Relaxed structures: I-42d AgAlS2(101) on P4/nmm SrHCl(001)

2 cells of AgAlS2(101) on 4 of SrHCl(001), with [010] along [110]; the film is strained by +1.2% and −1.7% in the plane and +0.2% along its normal. The learned potential PET-MAD placed the film on the substrate, for up to three pairs of terminations. DFT then relaxed up to 6 Å on each side of the interface, with the rest of the substrate held and the rest of the film rigid, and the same atoms of each slab alone.

The interface (16 Ag, 16 Al, 24 Cl, 24 H, 32 S and 24 Sr atoms), relaxed in r2SCAN+rVV10:
136
Lattice="4.0846 4.0846 0 -8.1691 8.1691 0 0 0 53.76" pbc="T T F"
Cl -2.04 4.09 7
Cl 2.045 4.09 7
Cl -6.124 8.174 7
Cl -2.04 8.174 7
Sr 0.003 2.046 8.114
Sr -4.081 6.13 8.114
Sr 0.003 6.13 8.114
Sr -4.081 10.215 8.114
H 0.001 0.001 9.518
H -2.044 2.044 9.517
H 2.04 2.044 9.517
H -4.084 4.086 9.518
H 0.001 4.086 9.518
H -6.129 6.129 9.517
H -2.044 6.129 9.517
H -4.084 8.17 9.518
Sr -2.043 4.087 10.913
Sr 2.041 4.087 10.913
Sr -6.128 8.171 10.913
Sr -2.043 8.171 10.913
Cl 0 2.042 11.965
Cl -4.085 6.127 11.965
Cl 0 6.127 11.965
Cl -4.085 10.211 11.965
Cl -2.042 4.085 14.021
Cl 2.042 4.085 14.021
Cl -6.127 8.169 14.021
Cl -2.042 8.169 14.021
Sr 0 2.042 15.056
Sr -4.085 6.127 15.056
Sr 0 6.127 15.056
Sr -4.085 10.211 15.056
H 0 0 16.464
H -2.042 2.042 16.464
H 2.042 2.042 16.464
H -4.085 4.085 16.464
H 0 4.085 16.464
H -6.127 6.127 16.464
H -2.042 6.127 16.464
H -4.085 8.169 16.464
Sr -2.042 4.085 17.873
Sr 2.042 4.085 17.873
Sr -6.127 8.169 17.873
Sr -2.042 8.169 17.873
Cl 0 2.042 18.907
Cl -4.085 6.127 18.907
Cl 0 6.127 18.907
Cl -4.085 10.211 18.907
Cl -2.042 4.085 20.963
Cl 2.042 4.085 20.963
Cl -6.127 8.169 20.963
Cl -2.042 8.169 20.963
Sr -4.074 6.143 21.924
Sr -0.015 2.029 21.976
Sr 0.015 6.096 22.018
Sr -4.085 10.238 22.026
H -4.07 4.103 23.299
H -2.051 6.121 23.287
H -6.078 6.165 23.298
H -4.08 8.184 23.292
H -2.001 2.002 23.446
H -0.021 0.077 23.499
H 1.968 2.04 23.491
H -0.012 3.974 23.455
Sr -1.999 8.178 24.633
Sr -2.143 4.143 24.743
Sr -6.031 8.127 24.77
Sr 1.99 4.034 24.899
Cl -0.079 6.091 25.622
Cl -3.896 10.156 25.627
Cl -4.016 6.268 25.688
Cl -0.633 2.107 26.395
S 2.115 2.467 27.995
S -4.115 4.154 28.269
Al -0.002 2.65 28.565
S -0.598 4.762 28.901
S -6.654 6.808 28.926
Al -1.877 8.827 29.208
Al -4.683 11.26 29.624
Al -2.655 5.023 29.693
S -0.836 1.22 30.066
S -3.081 7.246 30.148
Ag 0.791 5.543 30.857
Ag -5.523 7.734 30.997
S -5.199 10.172 31.547
S -3.178 3.939 31.612
Ag 0.471 1.929 32.125
Ag -1.606 8.017 32.059
S 0.171 4.339 33.037
S -5.959 6.331 33.059
Al -2.037 4.51 33.443
Al -4.08 10.636 33.443
S -0.413 0.5 34.067
S -2.455 6.627 34.067
Al 1.556 5.001 34.698
Al -4.571 7.043 34.698
S -2.687 3.124 35.095
S -4.729 9.251 35.095
Ag 1.054 1.384 35.954
Ag -0.989 7.51 35.954
S 1.036 3.861 36.568
S -5.091 5.904 36.568
Ag -1.443 3.891 37.181
Ag -3.485 10.018 37.181
S -1.755 6.273 38.044
S -7.881 8.316 38.044
Al 2.164 4.393 38.441
Al -3.963 6.435 38.441
S -2.338 2.426 39.065
S -4.38 8.553 39.065
Al -0.37 6.926 39.696
Al -6.497 8.968 39.696
S 1.514 3.007 40.093
S -4.612 5.049 40.093
Ag -0.872 3.309 40.952
Ag -2.914 9.436 40.952
S -0.89 5.787 41.566
S -7.017 7.829 41.566
Ag 2.751 3.733 42.195
Ag -3.376 5.775 42.195
S -1.61 2.054 43.04
S -3.652 8.181 43.04
Al 0.265 6.301 43.423
Al -5.862 8.344 43.423
S 1.854 2.282 44.094
S -4.273 4.325 44.094
Al -0.277 2.634 44.809
Al -2.32 8.761 44.809
S -0.551 4.899 45.008
S -6.678 6.941 45.008
Ag 3.259 3.711 45.579
Ag -2.868 5.753 45.579
Ag 1.276 5.577 46.344
Ag -4.851 7.619 46.344
S -0.527 1.77 46.829
S -2.57 7.897 46.829

The strained slab of I-42d AgAlS2(101) alone (16 Ag, 16 Al and 32 S atoms), relaxed in r2SCAN+rVV10:
64
Lattice="4.0846 4.0846 0 -8.1691 8.1691 0 0 0 32" pbc="T T F"
S 2.091 2.302 6.623
S -4.036 4.344 6.623
S -0.53 4.776 7.444
S -6.656 6.818 7.446
Al 0.221 2.722 7.605
Al -1.821 8.849 7.605
Al -2.628 5.054 8.171
Al -4.67 11.181 8.171
S -0.918 1.156 8.656
S -2.96 7.283 8.657
Ag 0.722 5.609 9.483
Ag -5.404 7.653 9.484
S -3.157 3.991 10.112
S -5.2 10.119 10.112
Ag 0.466 1.912 10.642
Ag -1.575 8.038 10.643
S 0.165 4.312 11.597
S -5.962 6.354 11.597
Al -2.044 4.513 11.986
Al -4.086 10.64 11.986
S -0.419 0.504 12.611
S -2.462 6.631 12.611
Al 1.549 5.004 13.242
Al -4.578 7.047 13.242
S -2.694 3.127 13.639
S -4.736 9.254 13.639
Ag 1.047 1.387 14.498
Ag -0.995 7.514 14.498
S 1.029 3.865 15.112
S -5.098 5.907 15.112
Ag -1.45 3.895 15.724
Ag -3.492 10.022 15.724
S -1.761 6.277 16.587
S -7.888 8.319 16.587
Al 2.157 4.396 16.984
Al -3.97 6.439 16.984
S -2.345 2.43 17.609
S -4.387 8.557 17.609
Al -0.376 6.93 18.24
Al -6.503 8.972 18.24
S 1.508 3.011 18.637
S -4.619 5.053 18.637
Ag -0.879 3.313 19.495
Ag -2.921 9.44 19.495
S -0.896 5.79 20.11
S -7.023 7.833 20.11
Ag 2.744 3.737 20.739
Ag -3.383 5.779 20.739
S -1.617 2.058 21.584
S -3.659 8.185 21.584
Al 0.258 6.305 21.967
Al -5.869 8.348 21.967
S 1.847 2.286 22.638
S -4.279 4.329 22.638
Al -0.284 2.638 23.353
Al -2.326 8.765 23.353
S -0.558 4.902 23.552
S -6.685 6.945 23.552
Ag 3.252 3.714 24.123
Ag -2.875 5.757 24.123
Ag 1.27 5.58 24.888
Ag -4.857 7.623 24.888
S -0.534 1.774 25.372
S -2.576 7.901 25.372

The interface (16 Ag, 16 Al, 24 Cl, 24 H, 32 S and 24 Sr atoms), relaxed in r2SCAN+rVV10:
136
Lattice="4.0846 4.0846 0 -8.1691 8.1691 0 0 0 53.76" pbc="T T F"
Cl -2.04 4.09 6.887
Cl 2.045 4.09 6.887
Cl -6.124 8.174 6.887
Cl -2.04 8.174 6.887
Sr 0.003 2.046 8
Sr -4.081 6.13 8
Sr 0.003 6.13 8
Sr -4.081 10.215 8
H 0.001 0.001 9.405
H -2.044 2.044 9.403
H 2.04 2.044 9.403
H -4.084 4.086 9.405
H 0.001 4.086 9.405
H -6.129 6.129 9.403
H -2.044 6.129 9.403
H -4.084 8.17 9.405
Sr -2.043 4.087 10.799
Sr 2.041 4.087 10.799
Sr -6.128 8.171 10.799
Sr -2.043 8.171 10.799
Cl 0 2.042 11.851
Cl -4.085 6.127 11.851
Cl 0 6.127 11.851
Cl -4.085 10.211 11.851
Cl -2.042 4.085 13.908
Cl 2.042 4.085 13.908
Cl -6.127 8.169 13.908
Cl -2.042 8.169 13.908
Sr 0 2.042 14.942
Sr -4.085 6.127 14.942
Sr 0 6.127 14.942
Sr -4.085 10.211 14.942
H 0 0 16.35
H -2.042 2.042 16.35
H 2.042 2.042 16.35
H -4.085 4.085 16.35
H 0 4.085 16.35
H -6.127 6.127 16.35
H -2.042 6.127 16.35
H -4.085 8.169 16.35
Sr -2.042 4.085 17.759
Sr 2.042 4.085 17.759
Sr -6.127 8.169 17.759
Sr -2.042 8.169 17.759
Cl 0 2.042 18.793
Cl -4.085 6.127 18.793
Cl 0 6.127 18.793
Cl -4.085 10.211 18.793
Cl -2.042 4.085 20.85
Cl 2.042 4.085 20.85
Cl -6.127 8.169 20.85
Cl -2.042 8.169 20.85
Sr -0.025 6.142 21.84
Sr -0.002 2.027 21.89
Sr -4.086 6.145 21.912
Sr -4.055 10.191 21.866
H -0.023 4.113 23.186
H 1.976 6.13 23.192
H -2.042 6.163 23.308
H -0.031 8.177 23.319
H -6.071 10.175 23.261
H -4.053 12.191 23.251
H -6.111 6.122 23.361
H -4.053 8.194 23.362
Sr 2.019 4.075 24.547
Sr -2.05 4.077 24.589
Sr -6.12 8.187 24.711
Sr -1.99 8.167 24.834
Cl -0.1 2.057 25.38
Cl 0.064 5.949 25.76
Cl -4.009 6.18 25.859
Cl -4.072 10.29 25.897
S -1.353 7.974 28.198
S 0.963 1.575 28.287
Ag -3.643 11.495 28.268
Ag -1.579 5.604 28.448
Ag -1.254 1.348 29.374
Ag -3.502 7.51 29.356
S -2.136 3.747 29.856
S -4.151 9.887 30.02
Al -0.318 8.108 30.15
Al 1.786 1.91 30.289
S 1.35 4.075 30.851
S -4.732 6.117 30.958
Al -0.76 4.514 31.516
Al -2.757 10.675 31.581
S -0.865 6.73 31.89
S -7.057 8.777 32.008
Ag 2.747 4.988 32.76
Ag -3.232 7.035 32.815
S -1.247 3.385 33.42
S -3.289 9.512 33.42
Ag 0.359 7.499 34.033
Ag -5.768 9.541 34.033
S 2.09 3.755 34.896
S -4.037 5.797 34.896
Al -0.118 3.916 35.293
Al -2.161 10.043 35.293
S -0.536 6.034 35.917
S -6.663 8.076 35.917
Al 3.475 4.407 36.548
Al -2.652 6.45 36.548
S -0.768 2.53 36.946
S -2.81 8.657 36.946
Ag 0.93 6.917 37.804
Ag -5.197 8.96 37.804
S 2.954 3.268 38.418
S -3.172 5.31 38.418
Ag 0.476 3.298 39.031
Ag -1.566 9.425 39.031
S 0.164 5.68 39.894
S -5.963 7.723 39.894
Al -2.044 5.842 40.291
Al -4.086 11.969 40.291
S -0.419 1.833 40.915
S -2.462 7.96 40.915
Al 1.549 6.333 41.546
Al -4.578 8.375 41.546
S -2.694 4.456 41.943
S -4.736 10.583 41.943
Ag 1.038 2.722 42.862
Ag -1.004 8.849 42.862
S 1.028 5.214 43.418
S -5.099 7.256 43.418
Ag -1.435 5.042 44.068
Ag -3.478 11.168 44.068
S 0.243 1.345 44.855
S -1.799 7.471 44.855
Al 2.102 5.744 45.356
Al -4.025 7.786 45.356
Al 1.821 2.479 45.896
Al -4.306 4.521 45.896
S -2.263 3.754 46.085
S -4.305 9.881 46.085
S 1.394 4.335 46.902
S -4.732 6.377 46.902

The strained slab of I-42d AgAlS2(101) alone (16 Ag, 16 Al and 32 S atoms), relaxed in r2SCAN+rVV10:
64
Lattice="4.0846 4.0846 0 -8.1691 8.1691 0 0 0 32" pbc="T T F"
S 0.833 1.698 6.631
S -1.209 7.824 6.631
Ag -1.518 5.534 7.06
Ag -3.561 11.661 7.06
Ag -1.331 1.382 7.862
Ag -3.373 7.509 7.862
S -2.148 3.715 8.435
S -4.191 9.842 8.435
Al 1.715 1.938 8.643
Al -0.327 8.065 8.643
S 1.351 4.064 9.363
S -4.775 6.106 9.363
Al -0.753 4.52 10.031
Al -2.796 10.647 10.031
S -0.911 6.729 10.405
S -7.038 8.772 10.405
Ag 2.809 4.967 11.257
Ag -3.318 7.009 11.257
S -1.275 3.37 11.89
S -3.317 9.497 11.89
Ag 0.331 7.485 12.503
Ag -5.796 9.527 12.503
S 2.062 3.74 13.366
S -4.065 5.783 13.366
Al -0.147 3.902 13.763
Al -2.189 10.029 13.763
S -0.564 6.02 14.387
S -6.691 8.062 14.387
Al 3.446 4.393 15.018
Al -2.681 6.435 15.018
S -0.796 2.516 15.415
S -2.839 8.643 15.415
Ag 0.902 6.903 16.274
Ag -5.225 8.945 16.274
S 2.926 3.254 16.888
S -3.201 5.296 16.888
Ag 0.448 3.284 17.501
Ag -1.595 9.41 17.501
S 0.136 5.666 18.364
S -5.991 7.708 18.364
Al -2.072 5.827 18.761
Al -4.114 11.954 18.761
S -0.447 1.818 19.385
S -2.49 7.945 19.385
Al 1.521 6.319 20.016
Al -4.606 8.361 20.016
S -2.722 4.441 20.413
S -4.764 10.568 20.413
Ag 1.01 2.707 21.332
Ag -1.032 8.834 21.332
S 1 5.199 21.888
S -5.127 7.242 21.888
Ag -1.463 5.027 22.538
Ag -3.506 11.154 22.538
S 0.215 1.33 23.325
S -1.827 7.457 23.325
Al 2.073 5.73 23.826
Al -4.053 7.772 23.826
Al 1.793 2.464 24.366
Al -4.334 4.506 24.366
S -2.291 3.74 24.555
S -4.334 9.867 24.555
S 1.366 4.32 25.372
S -4.761 6.362 25.372
